Relaxed structures: amorphous Hf37La31Al25Zr7 oxide

A learned potential made each cell by melting and quenching, and DFT then relaxed it at 0 K.

A cell of the glass, with its volume free (Al9Hf13La11O62Zr3), relaxed in r2SCAN+rVV10:
98
Lattice="11.0602 0 0 0 11.0602 0 0 0 11.0602" pbc="T T T"
La 1.261 5.116 0.226
O 7.865 2.637 0.34
O 7.675 5.984 0.537
O 3.049 10.495 0.51
O 1.943 2.43 0.554
O 5.64 3.946 0.568
O 2.277 7.307 0.557
O 5.092 8.399 0.805
O 6.886 10.832 0.911
La 4.534 6.195 1.211
O 0.546 9.419 1.163
O 10.629 1.276 1.794
O 10.994 5.971 1.843
La 9.406 10.053 1.816
O 2.891 4.489 1.929
Al 2.895 2.729 2.049
O 4.494 2.034 2.221
La 4.819 10.337 2.177
O 7.807 8.324 2.315
Zr 6.265 3.081 2.367
La 8.885 6.08 2.503
La 1.249 7.76 2.835
O 8.255 3.498 2.954
O 3.542 6.85 3.159
O 5.625 4.681 3.385
O 1.918 2.449 3.461
O 10.224 8.6 3.507
Hf 0.222 1.406 3.665
O 6.713 1.48 3.81
O 2.882 9.114 3.934
Al 7.239 8.367 3.961
O 5.573 8.822 3.957
O 9.407 0.52 4.155
O 4.144 0.304 4.343
La 2.944 4.845 4.291
O 0.82 10.686 4.357
O 7.424 6.681 4.518
Al 4.148 7.927 4.548
Hf 8.432 2.382 4.618
O 1.11 6.168 4.721
O 10.468 2.847 5.012
Al 6.236 5.435 4.959
O 8.208 9.14 5.242
Hf 10.164 9.602 5.217
Hf 5.672 0.858 5.442
O 7.412 3.994 5.372
O 4.597 6.324 5.369
Hf 2.669 10.465 5.389
O 4.98 2.699 5.841
O 1.712 1.25 6.249
O 3.857 8.848 6.248
O 1.983 3.837 6.308
Al 0.501 6.502 6.309
O 10.415 7.854 6.271
O 7.497 1.679 6.524
Al 0.253 3.469 6.47
O 6.361 10.362 6.578
O 6.391 5.605 6.825
La 8.013 7.332 6.939
O 1.246 9.832 6.858
O 9.831 10.99 6.861
O 4.028 0.439 6.998
Hf 3.288 2.455 6.974
O 10.683 5.069 7.021
Zr 6.612 3.645 7.274
O 1.836 6.928 7.395
Hf 0.456 0.591 7.663
Hf 7.976 10.97 7.738
O 4.503 3.981 7.815
O 10.908 2.466 7.873
La 4.276 6.347 7.879
Hf 4.859 9.723 7.858
Al 1.706 8.559 7.953
O 5.875 8.045 8.283
O 8.611 9.149 8.365
O 8.255 4.311 8.467
Al 9.854 5.014 8.612
O 2.893 2.377 8.925
O 9.465 6.703 8.888
O 3.106 9.107 8.938
O 6.248 10.65 9.127
O 6.351 2.766 9.164
O 0.515 8.589 9.288
O 8.563 0.841 9.434
Al 9.838 8.34 9.394
O 0.965 0.341 9.618
O 5.832 5.371 9.561
Hf 4.498 3.586 9.841
O 10.395 4.281 10.123
O 3.297 5.136 10.144
Hf 7.37 4.45 10.4
Hf 2.695 1.057 10.471
Zr 6.706 1.09 10.48
O 4.653 1.545 10.62
La 10.19 2.038 10.688
La 6.948 8.412 10.676
O 9.203 8.806 10.933
Hf 1.835 9.039 10.853

A cell of the glass, with its volume free (Al9Hf14La11O62Zr2), relaxed in r2SCAN+rVV10:
98
Lattice="10.8656 0 0 0 10.8656 0 0 0 10.8656" pbc="T T T"
La 6.018 2.239 0.139
O 1.663 3.181 0.243
O 0.966 0.734 0.614
O 3.099 6.143 0.593
O 10.351 4.088 1.035
O 7.381 0.281 1.089
O 5.429 4.741 1.052
O 8.422 6.035 1.104
O 0.234 7.49 1.079
Hf 3.4 4.12 1.215
O 6.09 7.136 1.252
Zr 4.044 7.954 1.383
O 2.306 9.066 1.58
O 10.418 9.733 1.621
O 9.41 1.956 1.663
La 8.491 8.251 1.653
Hf 8.408 4.153 1.92
O 4.096 2.473 2.086
O 4.791 9.608 2.165
O 6.935 2.759 2.301
Hf 10.703 0.662 2.491
Al 0.421 3.687 2.52
La 3.296 0.491 2.593
Al 5.585 5.82 2.553
O 1.802 4.734 2.66
Hf 0.777 8.304 2.909
Hf 7.516 0.913 3.036
O 1.019 2.142 3.096
O 4.255 4.813 3.253
O 4.687 7.264 3.284
O 7.048 5.273 3.427
O 7.48 9.634 3.388
O 9.885 4.293 3.458
O 5.634 0.618 3.705
O 9.895 7.888 3.701
O 1.032 10.243 3.814
Hf 5.618 9.066 3.92
O 9.364 0.538 4.104
O 1.975 7.364 4.234
La 5.425 2.935 4.402
Hf 2.63 5.442 4.366
O 7.7 2.275 4.721
O 2.958 1.053 5.002
O 6.731 7.655 5.043
Al 10.053 4.871 5.09
Al 7.198 5.945 5.07
Al 1.42 0.222 5.34
La 8.787 9.103 5.29
Al 9.229 1.799 5.535
O 0.858 5.239 5.496
O 4.768 9.524 5.6
O 8.838 5.958 5.696
O 3.308 4.161 5.794
O 9.813 3.436 6.129
O 0.119 1.131 6.156
O 6.246 5.097 6.27
O 5.563 1.535 6.625
O 2.031 10.064 6.632
Zr 3.947 0.231 6.702
La 1.294 7.804 6.994
O 10.271 9.297 7.042
O 8.574 0.977 7.059
La 1.252 3.416 7.178
La 5.672 7.869 7.333
O 7.712 8.904 7.375
O 3.455 7.196 7.453
Al 6.943 1.403 7.765
La 4.692 3.879 7.792
La 8.475 4.631 7.909
O 3.162 1.861 8.002
Hf 10.333 0.286 8.053
O 4.691 9.942 8.168
O 10.289 6.678 8.327
O 6.827 3.066 8.373
O 2.229 5.031 8.724
Hf 9.013 8.205 8.659
O 0.741 1.613 8.923
O 7.692 6.624 9.037
O 10.305 3.822 9.156
O 5.206 5.795 9.221
O 6.696 0.534 9.266
Hf 3.322 6.59 9.383
O 10.424 9.596 9.429
O 1.652 7.752 9.6
O 2.329 10.344 9.646
O 9.254 0.972 9.77
Al 4.064 9.999 9.772
Hf 2.603 1.624 9.987
O 4.012 3.204 10.233
O 4.362 8.338 10.273
O 8.118 9.02 10.318
Al 7.912 10.767 10.338
La 0.383 5.73 10.382
Hf 10.504 2.393 10.616
Hf 6.738 5.806 10.666
O 4.18 0.554 10.842
O 7.719 3.997 10.78
Hf 0.966 9.369 10.817

A cell of the glass, with its volume free (Al9Hf13La11O62Zr3), relaxed in r2SCAN+rVV10:
98
Lattice="11.0968 0 0 0 11.0968 0 0 0 11.0968" pbc="T T T"
O 5.87 1.79 0.175
O 6.246 9.059 0.344
O 0.218 1.067 0.642
Hf 2.194 1.206 0.737
O 8.869 2.22 0.656
Zr 5.943 11.045 0.809
La 9.865 4.596 1.011
O 4.481 5.977 1.029
Al 5.329 7.574 0.981
O 3.836 8.564 1.287
O 10.16 9.062 1.252
O 1.966 10.266 1.339
O 6.937 4 1.377
Hf 8.165 8.524 1.485
O 1.144 3.932 1.794
Hf 3.143 4.55 1.845
O 8.659 6.575 1.826
O 3.352 2.382 1.929
O 7.678 10.629 1.878
La 0.789 7.866 2.262
La 9.78 0.612 2.412
O 6.303 7.676 2.461
Al 3.379 9.939 2.463
O 4.954 10.733 2.547
O 2.321 5.956 3.009
Hf 6.512 3.593 3.221
O 10.656 5.854 3.209
O 4.713 4.561 3.272
O 7.549 1.871 3.521
O 2.589 0.363 3.646
O 8.706 8.591 3.583
Al 3.382 1.939 3.675
O 10.503 2.729 3.693
Hf 0.716 4.237 3.761
O 8.17 4.537 3.826
Hf 8.775 6.497 3.791
O 2.774 8.894 3.796
La 4.426 6.952 3.852
O 0.261 9.717 4.039
O 5.002 1.893 4.346
La 6.679 10.867 4.27
O 2.408 3.227 4.375
Al 1.847 10.202 4.636
O 9.178 0.2 4.726
O 7.079 6.524 5.163
La 8.911 2.575 5.33
Hf 9.754 9.42 5.252
O 9.993 7.306 5.448
O 6.459 3.733 5.671
O 0.629 4.895 5.714
O 3.587 6.453 5.911
O 4.992 8.799 5.862
Al 5.547 2.265 5.988
O 7.795 9.425 6.007
Al 7.245 5.139 6.315
O 6.762 1.066 6.386
O 1.873 10.315 6.389
La 2.914 4.395 6.469
Zr 6.578 7.963 6.549
O 8.941 4.728 6.588
Hf 10.495 6.047 6.862
O 4.228 2.467 7.091
O 10.349 9.942 7.154
La 2.966 8.138 7.307
O 6.577 6.048 7.671
Al 0.733 10.758 7.721
O 0.875 6.908 8.032
La 7.991 10.871 8.074
O 9.307 7.005 8.232
O 0.307 1.316 8.256
O 1.49 4.18 8.279
O 6.97 8.584 8.436
O 3.376 6.162 8.748
Al 1.089 2.697 9.053
O 1.491 9.92 9.126
La 4.6 1.533 9.208
O 8.187 1.968 9.189
O 4.148 8.915 9.268
Hf 7.753 6.56 9.361
O 5.539 3.783 9.602
O 6.131 10.795 9.619
Zr 1.428 5.734 9.73
Al 5.854 8.995 9.701
La 10.521 8.502 9.848
O 9.56 10.69 9.776
O 2.393 1.971 9.992
O 10.923 3.289 10.098
Hf 4.564 5.419 10.111
Hf 9.932 1.514 10.19
O 8.217 4.856 10.202
O 5.829 7.021 10.286
O 8.413 7.924 10.641
Hf 7.247 3.139 10.683
Hf 2.758 9.345 10.656
O 10.875 6.108 10.759
O 1.697 7.679 10.826
O 2.808 4.66 10.865
O 3.817 0.076 11.062

A cell of the glass, with its volume free (Al10Hf14La12O65Zr2), relaxed in r2SCAN+rVV10:
103
Lattice="11.2208 0 0 0 11.2208 0 0 0 11.2208" pbc="T T T"
Al 10.309 2.147 0.09
O 8.955 9.513 0.088
O 8.886 1.215 0.284
Al 4.933 0.19 0.372
La 4.328 7.785 0.42
O 10.162 3.806 0.561
O 0.68 1.641 0.72
O 6.676 11.173 0.728
La 1.46 4.04 0.802
O 1.942 8.913 0.912
La 6.946 2.714 0.959
O 10.729 7.715 1.122
Hf 1.399 10.984 1.392
O 3.527 0.262 1.517
La 9.243 5.824 1.63
Hf 8.567 10.77 1.635
O 2.918 6.197 1.855
O 10.684 10.724 2.048
Hf 1.14 7.307 2.138
O 4.88 9.09 2.302
O 0.229 5.476 2.382
O 8.305 1.228 2.86
O 7.894 4.036 2.905
O 2.122 3.603 3.044
O 5.351 3.846 3.013
O 7.976 9.898 3.345
O 1.924 10.568 3.297
Zr 3.946 10.671 3.388
Hf 3.521 5.028 3.51
O 7.677 6.503 3.599
O 5.848 0.517 3.662
Al 8.603 2.688 3.752
Al 6.585 5.082 3.793
O 0.778 8.005 3.896
La 6.255 8.376 4.134
O 5.094 6.179 4.183
O 10.224 2.87 4.254
Zr 0.572 4.176 4.322
La 11.154 10.16 4.349
Al 7.599 0.239 4.363
Hf 5.211 2.311 4.429
O 3.56 1.214 4.503
O 2.049 5.768 4.676
O 4.058 9.201 4.922
O 10.655 5.721 4.987
O 7.53 2.128 5.076
O 3.892 3.82 5.213
O 9.222 11.212 5.318
O 6.74 4.601 5.557
Hf 0.777 7.062 5.797
O 6.864 10.556 5.832
O 10.076 8.363 5.866
O 0.89 3.271 6.088
La 8.722 6.114 6.095
O 0.787 0.368 6.222
O 5.377 2.068 6.413
O 7.383 8.009 6.353
O 1.331 9.044 6.362
La 2.718 1.972 6.546
La 10.202 1.841 6.598
Hf 8.713 9.57 6.604
La 4.604 5.485 6.721
Hf 3.414 8.818 6.758
O 2.577 6.896 6.946
Hf 7.088 3.177 7.043
O 8.962 3.841 7.244
O 3.973 10.734 7.174
Hf 5.866 0.262 7.344
O 4.982 7.784 7.444
O 0.099 6.225 7.604
Hf 0.714 10.313 7.827
O 9.992 10.832 7.833
O 7.538 1.388 7.922
O 7.353 5.985 8.282
O 5.827 3.961 8.432
O 3.123 4.502 8.351
O 1.891 0.721 8.498
Hf 6.755 7.955 8.47
O 8.603 8.79 8.515
O 6.406 10.081 8.641
O 4.478 1.325 8.717
Hf 1.798 6.007 8.742
O 2.475 9.466 8.659
Al 3.478 11.01 8.967
La 9.728 4.827 9.419
O 10.794 1.984 9.591
O 0.073 8.746 9.611
La 8.379 11.01 9.617
Hf 4.265 3.146 9.721
Al 6.409 5.297 9.827
Al 1.22 1.372 10.05
O 0.727 5.103 10.104
O 2.535 7.332 10.084
O 6.063 7.098 10.193
O 2.432 2.636 10.314
Al 1.706 8.972 10.285
O 4.209 10.293 10.43
O 9.215 6.669 10.59
O 1.329 10.828 10.568
O 7.66 4.368 10.703
Al 10.024 8.211 10.745
O 4.957 4.702 10.784
O 5.075 1.939 11.196

A cell of the glass, with its volume free (Al9Hf13La11O62Zr3), relaxed in r2SCAN+rVV10:
98
Lattice="10.9523 0 0 0 10.9523 0 0 0 10.9523" pbc="T T T"
O 2.954 4.818 0.244
Al 10.795 8.712 0.19
O 3.922 0.049 0.42
O 9.637 1.904 0.37
O 3.288 7.984 0.48
Hf 8.125 0.29 0.564
O 10.166 5.103 0.676
O 9.405 7.697 0.733
O 9.949 10.271 0.676
O 7.879 4.256 1.066
La 4.965 6.377 1.163
O 6.751 1.733 1.332
Hf 2.629 9.793 1.309
La 3.049 2.381 1.405
O 7.159 7.081 1.534
La 1.344 6.157 1.57
O 1.539 0.512 1.74
Zr 9.663 3.448 1.722
Al 8.294 8.389 1.926
O 0.848 8.491 1.872
O 0.707 3.666 2.175
O 7.854 10.095 2.307
O 5.04 3.743 2.423
O 3.286 6.18 2.865
O 8.646 1.825 3.141
Zr 6.161 2.239 3.193
O 3.306 9.559 3.227
O 4.499 1.149 3.305
O 8.998 7.942 3.502
Al 8.569 0.085 3.623
O 9.553 4.309 3.734
O 5.662 6.123 3.813
O 2.577 3.447 3.952
Hf 4.152 4.713 4.054
La 0.204 8.533 4.059
O 10.205 10.665 4.067
Al 3.612 0.02 4.243
Hf 0.675 4.043 4.218
O 0.76 6.109 4.21
La 7.817 6.135 4.318
O 7.178 3.508 4.456
Al 8.905 2.875 4.624
La 4.282 7.916 4.601
O 7.321 0.29 4.806
O 10.684 2.284 4.917
O 2.105 0.482 5.051
Al 0.325 0.655 5.082
O 4.897 3.185 5.261
O 3.53 5.889 5.715
O 2.092 8.273 5.656
O 6.395 8.293 5.698
O 4.437 10.263 5.68
O 1.226 4.315 6.138
Hf 1.554 6.272 6.264
Hf 6.493 10.234 6.347
O 8.582 3.091 6.367
Hf 6.456 3.352 6.53
La 2.946 2.695 6.601
O 7.418 5.409 6.577
O 0.275 10.647 6.558
O 10.376 6.533 6.87
Hf 2.333 10.015 6.953
O 6.314 1.39 7.167
O 8.592 10.09 7.54
Hf 9.148 4.868 7.628
O 5.188 4.318 7.738
O 3.029 0.725 7.813
La 5.835 6.919 7.781
Al 10.414 9.911 8.02
O 10.431 3.438 8.124
O 0.964 8.815 8.069
La 8.865 1.612 8.189
O 6.266 9.412 8.207
O 1.592 6.375 8.282
O 3.569 9.097 8.281
O 2.64 3.733 8.522
Al 10.834 7.236 8.622
O 7.856 3.819 8.961
Al 7.914 9.003 9.026
O 10.614 0.383 9.054
O 9.771 8.654 9.208
La 4.91 0.255 9.338
O 9.749 5.89 9.254
O 4.093 6.547 9.301
O 7.491 7.234 9.297
Hf 4.158 4.475 9.503
Hf 2.549 7.882 9.493
La 0.777 4.273 9.737
O 7.285 1.292 9.869
O 4.832 2.677 10.291
O 0.73 7.269 10.372
O 6.01 5.081 10.49
O 1.51 2.279 10.636
O 7.442 9.706 10.578
O 1.366 9.75 10.573
Hf 6.778 3.144 10.656
Hf 0.418 0.665 10.911
Zr 8.366 6.086 10.897

A cell of the glass, with its volume free (Al9Hf14La11O62Zr2), relaxed in r2SCAN+rVV10:
98
Lattice="10.9989 0 0 0 10.9989 0 0 0 10.9989" pbc="T T T"
O 10.586 10.648 0.03
Hf 6.332 6.925 0.13
O 2.086 0.743 0.607
O 9.471 2.418 0.616
O 5.092 5.291 0.671
O 6.268 9.654 0.665
Hf 5.77 0.545 0.941
O 6.175 2.718 0.874
O 8.03 7.245 1.049
Hf 1.177 9.972 1.124
O 10.169 5.437 1.19
O 0.344 8.007 1.342
Al 2.218 4.317 1.376
La 8.994 0.337 1.709
O 5.116 7.56 1.695
O 0.919 3.26 1.785
O 2.588 5.961 1.839
O 3.69 3.405 1.88
Hf 9.947 3.711 2.088
Al 4.401 6.056 2.327
O 4.412 10.953 2.32
Al 1.694 7.391 2.434
O 2.498 8.95 2.394
La 9.512 7.15 2.722
O 6.775 1.113 2.776
O 0.427 10.947 2.753
Hf 6.009 3.164 2.918
O 7.963 4.073 2.934
La 2.453 1.603 2.983
Hf 4.446 8.965 2.998
O 9.798 1.99 3.386
O 5.503 5.107 3.404
O 3.841 7.169 3.792
O 9.206 9.677 3.797
O 10.171 4.705 3.933
O 0.772 6.936 3.855
O 6.331 9.468 3.946
O 4.641 2.169 4.074
Hf 5.509 0.355 4.393
O 1.925 4.081 4.401
Al 0.699 5.313 4.542
Hf 10.562 0.258 4.595
Zr 7.098 5.377 4.746
O 7.972 7.234 4.666
O 3.864 10.219 4.721
Al 7.833 9.042 4.792
O 6.881 3.218 4.917
O 1.277 1.373 5.03
Hf 8.984 3.024 4.967
O 8.925 1.071 5.605
O 0.322 10.104 5.946
La 3.784 6.855 6.096
O 6.125 0.667 6.192
O 10.614 3.101 6.189
Hf 1.788 3.16 6.19
O 8.58 4.756 6.162
O 5.906 5.554 6.276
O 0.592 5.711 6.257
La 10.774 8.028 6.523
O 8.255 9.376 6.47
O 3.293 1.956 6.664
La 2.477 10.773 6.656
La 5.316 3.019 6.82
O 3.209 4.638 6.824
O 5.434 8.301 6.895
O 2.108 8.294 7.021
Hf 7.911 0.389 7.304
Hf 10.271 4.674 7.462
La 7.228 6.953 7.748
O 7.375 2.295 7.931
O 9.556 6.566 7.923
O 1.169 3.724 8.135
Al 5.306 9.279 8.314
O 9.534 0.412 8.534
O 6.592 10.452 8.606
O 3.673 6.764 8.677
O 3.746 9.941 8.663
Hf 2.732 4.974 8.783
O 1.812 0.748 8.908
O 0.205 8.82 8.854
O 4.613 3.941 9.044
Hf 2.189 8.124 9.037
O 9.836 4.074 9.319
O 1.24 6.34 9.396
Al 10.068 10.028 9.451
O 6.089 8.2 9.559
O 7.353 5.72 9.802
O 8.717 8.964 9.862
Al 3.007 0.066 10.035
La 7.868 3.11 9.972
La 0.523 2.165 10.072
Al 7.216 9.828 10.16
La 9.936 6.742 10.274
O 4.42 1.18 10.529
O 2.449 3.978 10.635
O 2.442 9.38 10.63
O 7.574 0.564 10.839
Zr 4.481 3.368 10.914
